Relaxed structures from a DFT study of the reaction As2(g) → As2* (adsorption of a growth species) on clean GaAs(111)A-2×2

They can include metastable forms and reference structures, such as a clean host or a free molecule. Learned potentials proposed many of the starting structures, and made any amorphous part.

A slab (As50Ga45H9), relaxed in r2SCAN+rVV10 with the first 33 atoms held:
104
Lattice="13.834 0 0 6.917 11.9806 0 0 0 27.5" pbc="T T F"
H 6.917 0 6
H 3.458 1.997 6
H 10.375 1.997 6
H 13.834 3.994 6
H 3.459 5.99 6
H 10.376 5.99 6
H 6.917 7.987 6
H 10.376 9.984 6
H 17.293 9.984 6
As 0 0 7.53
As 6.917 0 7.53
As 3.458 1.997 7.53
As 10.375 1.997 7.53
As 6.917 3.994 7.53
As 13.834 3.994 7.53
As 3.459 5.99 7.53
As 10.376 5.99 7.53
As 6.917 7.987 7.53
As 13.834 7.987 7.53
As 10.376 9.984 7.53
As 17.293 9.984 7.53
Ga 2.306 0 8.345
Ga 9.223 0 8.345
Ga 5.764 1.997 8.345
Ga 12.681 1.997 8.345
Ga 2.306 3.994 8.345
Ga 9.223 3.994 8.345
Ga 5.764 5.99 8.345
Ga 12.681 5.99 8.345
Ga 9.223 7.987 8.345
Ga 16.14 7.987 8.345
Ga 5.764 9.984 8.345
Ga 12.681 9.984 8.345
As 2.357 0.001 10.794
As 5.744 1.953 10.795
As 12.649 2.045 10.801
As 2.305 3.99 10.767
As 9.28 3.989 10.798
As 12.652 5.935 10.797
As 5.728 6.035 10.788
As 9.223 7.987 10.763
As 16.192 7.984 10.796
As 19.566 9.938 10.795
As 12.663 10.042 10.785
As 16.144 11.979 10.768
Ga 8.051 5.969 11.54
Ga 11.56 7.996 11.528
Ga 11.547 0 11.58
Ga 8.067 2.008 11.575
Ga 14.972 1.979 11.566
Ga 4.628 3.99 11.567
Ga 14.976 6.002 11.565
Ga 8.056 9.998 11.557
Ga 14.983 9.967 11.568
Ga 4.612 0.006 11.712
Ga 4.61 7.986 11.722
Ga 11.524 3.989 11.751
As 11.503 0.022 14.033
As 8.096 1.973 14.03
As 14.987 2.004 14.02
As 4.605 3.992 14.019
As 8.04 5.996 13.986
As 14.999 5.965 14.021
As 11.539 8.035 13.971
As 8.073 9.967 14.008
As 15 9.995 14.025
As 4.616 0.021 14.127
As 18.435 7.99 14.142
As 11.512 4.008 14.185
Ga 6.929 3.968 14.811
Ga 10.336 6.091 14.787
Ga 13.847 7.978 14.792
Ga 20.742 11.971 14.795
Ga 3.441 2.023 14.929
Ga 13.857 3.987 14.937
Ga 3.454 5.96 14.928
Ga 6.934 7.98 14.907
Ga 10.368 9.987 14.885
Ga 17.288 10.013 14.935
Ga 13.859 11.977 14.929
Ga 10.354 1.986 15.016
As 10.354 5.867 17.237
As 6.926 3.928 17.278
As 13.87 7.994 17.302
As 6.93 11.947 17.295
Ga 5.667 1.817 17.447
As 3.304 2.184 17.419
As 14.164 3.916 17.423
As 3.302 5.676 17.411
As 7.181 7.907 17.399
Ga 16.364 7.935 17.447
As 10.237 9.677 17.356
Ga 12.585 10.123 17.435
As 17.172 10.185 17.429
Ga 9.399 11.918 17.427
As 14.121 11.954 17.417
As 10.238 1.618 17.459
Ga 12.57 2.106 17.486
Ga 12.743 5.83 17.466
Ga 5.673 6.032 17.481
Ga 5.706 9.804 17.455
Ga 9.325 3.789 18.064
As 9.457 6.875 19.311
As 8.969 4.873 20.253
